Relaxed surfaces of ThRhNSb (P4/nmm)

Miller indices refer to the conventional cell with roughly a = 4.2 Å, c = 9.1 Å. A slab's termination, or an adsorbate's site, needn't be the most stable one. Unless it was free, the lattice is the bulk crystal's, which may come from another functional.

A (001) slab (2 N, 2 Rh, 2 Sb and 2 Th atoms), relaxed in RPBE with the first 2 atoms held:
8
Lattice="4.2548 0 0 0 4.2548 0 0 0 22.7344" pbc="T T F"
Th 1.064 1.064 9.987
Sb 3.191 3.191 11.871
Th 3.191 3.191 7.843
N 3.191 1.064 8.778
N 1.064 3.191 8.778
Rh 3.191 1.064 13.374
Rh 1.064 3.191 13.374
Sb 1.064 1.064 14.918

A (001) slab (2 N, 2 Rh, 2 Sb and 2 Th atoms), relaxed in RPBE with the first 4 atoms held:
8
Lattice="4.2548 0 0 0 4.2548 0 0 0 22.7344" pbc="T T F"
Th 3.191 3.191 6.593
N 3.191 1.064 7.528
N 1.064 3.191 7.528
Th 1.064 1.064 8.737
Sb 3.191 3.191 10.454
Rh 3.191 1.064 11.965
Rh 1.064 3.191 11.965
Sb 1.064 1.064 13.512

A (001) slab (2 N, 2 Rh, 2 Sb and 2 Th atoms), relaxed in RPBE with the first 4 atoms held:
8
Lattice="4.2548 0 0 0 4.2548 0 0 0 22.7344" pbc="T T F"
Sb 1.064 1.064 6.566
Rh 3.191 1.064 8.111
Rh 1.064 3.191 8.111
Sb 3.191 3.191 9.613
Th 1.064 1.064 11.307
N 3.191 1.064 12.545
N 1.064 3.191 12.545
Th 3.191 3.191 13.457

A (001) slab (4 N, 4 Rh, 4 Sb and 4 Th atoms), relaxed in RPBE with the first 8 atoms held:
16
Lattice="4.2548 4.2548 0 -4.2548 4.2548 0 0 0 22.7344" pbc="T T F"
Sb 1.064 1.064 6.566
Sb 1.064 5.318 6.566
Rh -1.064 1.064 8.111
Rh -3.191 3.191 8.111
Rh 1.064 3.191 8.111
Rh -1.064 5.318 8.111
Sb -1.064 3.191 9.613
Sb 3.191 3.191 9.613
Th 1.064 1.064 11.302
Th 1.064 5.319 11.302
N -1.064 1.064 12.539
N -3.191 3.191 12.538
N 1.064 3.191 12.539
N -1.064 5.319 12.539
Th -1.064 3.191 13.451
Th 3.191 3.191 13.451
